Relaxed crystal structures

Tl2YCuTe3 (P63/mmc), relaxed in r2SCAN+rVV10:
{"group": "P6_3/mmc", "cell": {"a": 4.401, "c": 25.95}, "sites": [["Y", "2a", 0, 0, 0], ["Te", "4f", "1/3", "2/3", 0.0675], ["Tl", "4f", "2/3", "1/3", 0.1563], ["Te", "2b", 0, 0, 0.25], ["Cu", "2c", "1/3", "2/3", 0.25]]}

Tl2YCuTe3 (P63/mmc), relaxed in r2SCAN+rVV10:
{"group": "P6_3/mmc", "cell": {"a": 4.385, "c": 26.224}, "sites": [["Y", "2a", 0, 0, 0], ["Te", "4f", "1/3", "2/3", 0.0671], ["Tl", "4f", "2/3", "1/3", 0.1559], ["Cu", "2b", 0, 0, 0.25], ["Te", "2c", "1/3", "2/3", 0.25]]}

Tl2YAgTe3 (P21/m), relaxed in r2SCAN+rVV10:
{"group": "P2_1/m", "cell": {"a": 12.2, "b": 4.473, "c": 8.62, "beta": 109.56}, "sites": [["Y", "2e", 0.1611, 0.25, 0.0065], ["Ag", "2e", 0.4216, 0.75, 0.0115], ["Tl", "2e", 0.5202, 0.25, 0.3441], ["Tl", "2e", 0.1478, 0.75, 0.501], ["Te", "2e", 0.9909, 0.25, 0.2102], ["Te", "2e", 0.2963, 0.75, 0.2363], ["Te", "2e", 0.6735, 0.75, 0.2016]]}

Tl2YAuTe3 (P21/m), relaxed in r2SCAN+rVV10:
{"group": "P2_1/m", "cell": {"a": 12.092, "b": 4.439, "c": 8.623, "beta": 108.8}, "sites": [["Y", "2e", 0.1634, 0.25, 0.0007], ["Au", "2e", 0.4162, 0.75, 0.0024], ["Tl", "2e", 0.5157, 0.25, 0.3429], ["Tl", "2e", 0.1486, 0.75, 0.5], ["Te", "2e", 0.9921, 0.25, 0.2124], ["Te", "2e", 0.2955, 0.75, 0.2308], ["Te", "2e", 0.6715, 0.75, 0.2073]]}

Tl2YAuTe3 (P-1), relaxed in r2SCAN+rVV10:
{"group": "P-1", "cell": {"a": 12.106, "b": 4.47, "c": 8.62, "alpha": 91.22, "beta": 109.42, "gamma": 89.37}, "sites": [["Y", "2i", 0.1634, 0.2341, -0.0006], ["Au", "2i", 0.4007, 0.8354, 0.0118], ["Tl", "2i", 0.5138, 0.2387, 0.3393], ["Tl", "2i", 0.1489, 0.7897, 0.5104], ["Te", "2i", 0.9938, 0.2669, 0.2127], ["Te", "2i", 0.2917, 0.7363, 0.2366], ["Te", "2i", 0.6678, 0.7034, 0.2021]]}

Tl4YAgTe4 (P21/m), relaxed in r2SCAN+rVV10:
{"group": "P2_1/m", "cell": {"a": 19.02, "b": 4.501, "c": 8.329, "beta": 111.24}, "sites": [["Y", "2e", 0.2731, 0.25, 0.9834], ["Ag", "2e", 0.4506, 0.75, 0.0027], ["Tl", "2e", 0.5105, 0.25, 0.3445], ["Tl", "2e", 0.2741, 0.75, 0.4832], ["Tl", "2e", 0.0668, 0.75, 0.9659], ["Tl", "2e", 0.0762, 0.25, 0.463], ["Te", "2e", 0.1697, 0.25, 0.2024], ["Te", "2e", 0.1742, 0.75, 0.7426], ["Te", "2e", 0.3638, 0.75, 0.2157], ["Te", "2e", 0.6137, 0.75, 0.2161]]}
